Relaxed structures: Fd-3m Ca2Ta2O7(110) on R3m GeTe(11-20)

1 cell of Ca2Ta2O7(110) on 3 of GeTe(11-20), with [1-10] along [1-102]; the film is strained by +3.3% and −1.7% in the plane and −0.1% along its normal. The learned potential PET-MAD placed the film on the substrate, for up to three pairs of terminations. DFT then relaxed up to 6 Å on each side of the interface, with the rest of the substrate held and the rest of the film rigid, and the same atoms of each slab alone.

The interface (20 Ca, 33 Ge, 70 O, 20 Ta and 33 Te atoms), relaxed in r2SCAN+rVV10:
176
Lattice="4.6005 6.0019 0 -8.358 6.0019 0 0 0 56" pbc="T T F"
Te -0.215 2.761 6.851
Te -4.253 8.762 6.851
Te 0.066 8.762 6.851
Ge -4.338 6.07 7.12
Ge -0.019 6.07 7.12
Ge 4.301 6.07 7.12
Ge -2.24 2.937 8.731
Ge 2.08 2.937 8.731
Ge -1.959 8.939 8.731
Te -6.555 5.783 8.924
Te -2.236 5.783 8.924
Te 2.084 5.783 8.924
Te -0.178 2.795 11.117
Te -4.216 8.796 11.117
Te 0.103 8.796 11.117
Ge -0.087 0.078 11.196
Ge -4.125 6.08 11.196
Ge 0.194 6.08 11.196
Ge -2.038 2.988 13.181
Ge 2.281 2.988 13.181
Te -6.506 5.795 13.181
Te -2.186 5.795 13.181
Te 2.133 5.795 13.181
Ge -1.757 8.99 13.181
Te -0.167 2.794 15.269
Ge -4.057 5.989 15.269
Ge 0.262 5.989 15.269
Ge 4.582 5.989 15.269
Te -4.206 8.796 15.269
Te 0.114 8.796 15.269
Ge -2.038 2.988 17.357
Ge 2.281 2.988 17.357
Te -6.506 5.795 17.357
Te -2.186 5.795 17.357
Te 2.133 5.795 17.357
Ge -1.757 8.99 17.357
Te -0.167 2.794 19.446
Ge -4.057 5.989 19.446
Ge 0.262 5.989 19.446
Ge 4.582 5.989 19.446
Te -4.206 8.796 19.446
Te 0.114 8.796 19.446
Ge -2.038 2.988 21.534
Ge 2.281 2.988 21.534
Te -6.506 5.795 21.534
Te -2.186 5.795 21.534
Te 2.133 5.795 21.534
Ge -1.757 8.99 21.534
Ge 0.179 6.037 23.524
Ge -4.127 6.057 23.517
Ge -0.058 0.086 23.565
Te -0.211 2.781 23.621
Te -4.186 8.794 23.591
Te 0.082 8.783 23.595
Te 1.946 5.781 25.669
Ge 2.19 2.959 25.769
Te -2.248 5.77 25.797
Ge -2.46 2.894 25.877
Te -6.419 5.786 25.893
Ge -1.918 8.961 25.947
Te -0.258 2.725 27.55
Ge -0.007 6.024 27.571
Ge -4.262 6.116 27.679
Ge 4.415 5.995 27.832
Te -4.207 8.831 27.758
Te 0.056 8.713 27.883
O -8.041 6.163 29.657
O -6.388 8.516 30.183
Ta 0.233 2.008 30.304
Ca 2.219 4.942 30.455
O -1.897 1.506 30.712
O -0.23 3.939 30.656
O 0.662 6.152 31.924
Ca -4.941 7.991 32.06
O -2.568 8.526 32.088
O -5.004 10.356 32.143
Ca -2.722 10.959 32.058
O 0.421 1.533 32.159
O -2.494 3.808 32.177
Ta -0.791 4.832 32.248
Ta 1.654 7.912 32.227
O -5.382 5.882 32.337
O -1.727 6.088 33.346
O 0.053 8.381 33.295
O -0.008 3.896 33.611
O -1.869 1.473 33.653
Ta -1.854 8.033 33.689
Ca -4.093 4.969 33.824
Ta 0.229 1.873 34.045
Ca 2.527 4.923 34.124
O -8.11 6.023 34.395
O -3.704 7.56 34.376
O -6.327 8.357 34.371
O -1.933 9.871 34.367
O -0.46 2.37 35.786
O -3.02 4.197 35.75
Ca -0.879 5.007 35.847
O 1.31 5.689 35.822
O -5.599 6.043 35.807
O -1.239 7.548 35.764
Ta -4.911 7.977 35.806
Ca 1.343 7.95 35.83
O -4.4 9.857 35.807
Ta -2.584 10.948 35.808
O -8.06 6.016 37.203
O -3.66 7.527 37.197
O -6.314 8.324 37.191
O -1.911 9.83 37.201
Ta 0.133 1.921 37.615
Ca -4.046 4.92 37.617
Ca 2.431 4.925 37.617
Ta -1.747 7.924 37.616
O -1.781 1.523 38.037
O -0.035 3.829 38.028
O -1.581 6.016 38.028
O 0.166 8.318 38.039
O 0.694 1.502 39.454
O -2.508 3.834 39.453
Ta -0.808 4.922 39.453
O -5.119 5.669 39.455
O 0.892 6.012 39.457
Ca -4.991 7.923 39.454
Ta 1.494 7.923 39.455
O -2.307 8.347 39.454
O -4.857 10.176 39.455
Ca -2.686 10.925 39.454
O -1.781 1.525 40.874
O -0.033 3.828 40.878
O -1.581 6.016 40.88
O 0.165 8.324 40.868
Ta 0.132 1.922 41.293
Ca -4.048 4.925 41.294
Ca 2.433 4.92 41.294
Ta -1.745 7.923 41.292
O -8.06 6.016 41.705
O -3.659 7.525 41.714
O -6.314 8.318 41.716
O -1.914 9.831 41.705
O -0.428 2.345 43.131
O -2.978 4.174 43.132
Ca -0.807 4.923 43.131
O 1.361 5.669 43.132
O -5.587 6.012 43.134
O -1.185 7.504 43.131
Ta -4.985 7.923 43.132
Ca 1.488 7.923 43.131
O -4.387 9.836 43.13
Ta -2.687 10.924 43.13
O -3.708 7.537 44.524
O -6.332 8.39 44.548
O -1.931 9.86 44.539
O -8.121 6.021 44.552
Ca 2.537 4.887 44.846
Ta 0.229 1.882 44.878
Ca -4.089 4.983 45.05
Ta -1.865 7.995 45.183
O -1.826 1.469 45.289
O -0.008 3.865 45.365
O -1.71 6.074 45.631
O 0.054 8.341 45.607
O -5.354 5.881 46.596
O -2.53 3.815 46.698
Ta 1.64 7.955 46.675
O 0.55 1.547 46.759
Ta -0.754 4.83 46.757
O -2.558 8.502 46.801
O -4.947 10.314 46.793
Ca -2.679 10.916 46.884
O 0.69 6.12 47.047
Ca -4.951 7.982 46.955
O -1.977 1.592 48.249
O -0.424 3.896 48.367
Ca 2.519 5.118 48.531
Ta 0.197 1.914 48.561
O 1.867 2.569 48.957
O 0.067 0.165 49.121

The strained slab of Fd-3m Ca2Ta2O7(110) alone (20 Ca, 70 O and 20 Ta atoms), relaxed in r2SCAN+rVV10:
110
Lattice="4.6005 6.0019 0 -8.358 6.0019 0 0 0 33.6" pbc="T T F"
O 0.07 0.139 7.149
O 1.866 2.545 7.301
Ta 0.193 1.894 7.694
Ca 2.5 5.1 7.714
O -0.412 3.873 7.869
O -1.963 1.582 8.002
O 0.673 6.124 9.174
Ca -5.02 7.979 9.304
O -2.585 8.51 9.379
Ca -2.71 10.956 9.355
O 0.558 1.531 9.492
O -2.53 3.803 9.539
Ta -0.768 4.812 9.47
O -4.983 10.325 9.464
O -5.364 5.867 9.623
Ta 1.631 7.931 9.562
O -1.719 6.071 10.592
O 0.037 8.338 10.624
O -1.84 1.459 10.942
O 0.003 3.87 10.851
Ta -1.891 7.995 10.977
Ca -4.077 4.979 11.125
Ta 0.225 1.887 11.383
Ca 2.528 4.901 11.427
O -8.104 6.03 11.717
O -3.711 7.524 11.684
O -6.331 8.36 11.707
O -1.943 9.846 11.667
O -0.457 2.389 13.099
O -3.021 4.181 13.058
Ca -0.888 5.007 13.135
O 1.31 5.673 13.123
O -5.597 6.026 13.116
O -1.247 7.521 13.073
Ca 1.303 7.937 13.132
Ta -4.912 7.956 13.122
O -4.393 9.838 13.114
Ta -2.583 10.924 13.106
O -8.057 6.001 14.514
O -3.656 7.511 14.508
O -6.311 8.308 14.502
O -1.908 9.815 14.512
Ta 0.137 1.905 14.925
Ca -4.043 4.904 14.928
Ca 2.435 4.909 14.927
Ta -1.744 7.909 14.927
O -1.777 1.507 15.348
O -0.032 3.813 15.339
O -1.577 6 15.339
O 0.169 8.303 15.35
O 0.698 1.486 16.765
O -2.504 3.818 16.764
Ta -0.804 4.907 16.764
O -5.115 5.653 16.765
O 0.896 5.996 16.768
Ca -4.987 7.907 16.765
Ta 1.498 7.907 16.765
O -2.303 8.331 16.764
O -4.854 10.16 16.765
Ca -2.682 10.909 16.764
O -1.778 1.509 18.185
O -0.029 3.813 18.189
O -1.578 6.001 18.191
O 0.168 8.308 18.179
Ta 0.135 1.907 18.604
Ca -4.045 4.909 18.604
Ca 2.436 4.904 18.605
Ta -1.742 7.907 18.602
O -8.056 6 19.015
O -3.656 7.509 19.025
O -6.31 8.303 19.027
O -1.911 9.815 19.016
O -0.424 2.329 20.441
O -2.975 4.158 20.442
Ca -0.804 4.907 20.441
O 1.364 5.653 20.442
O -5.584 5.996 20.445
O -1.181 7.488 20.442
Ta -4.981 7.907 20.442
Ca 1.492 7.907 20.442
O -4.383 9.82 20.441
Ta -2.683 10.909 20.441
O -3.705 7.521 21.834
O -1.928 9.845 21.849
O -8.118 6.006 21.862
O -6.328 8.374 21.859
Ta 0.233 1.866 22.188
Ca 2.541 4.871 22.157
Ca -4.085 4.968 22.361
Ta -1.861 7.98 22.494
O -1.823 1.453 22.599
O -0.005 3.849 22.675
O -1.707 6.058 22.941
O 0.058 8.325 22.918
O -5.351 5.865 23.907
O -2.526 3.799 24.009
Ta 1.643 7.939 23.986
O 0.554 1.531 24.069
Ta -0.75 4.815 24.068
O -2.554 8.486 24.111
O -4.943 10.298 24.104
Ca -2.676 10.9 24.195
Ca -4.948 7.966 24.265
O 0.693 6.105 24.357
O -1.973 1.577 25.56
O -0.42 3.881 25.677
Ca 2.523 5.102 25.841
Ta 0.2 1.898 25.872
O 1.871 2.554 26.267
O 0.071 0.149 26.432
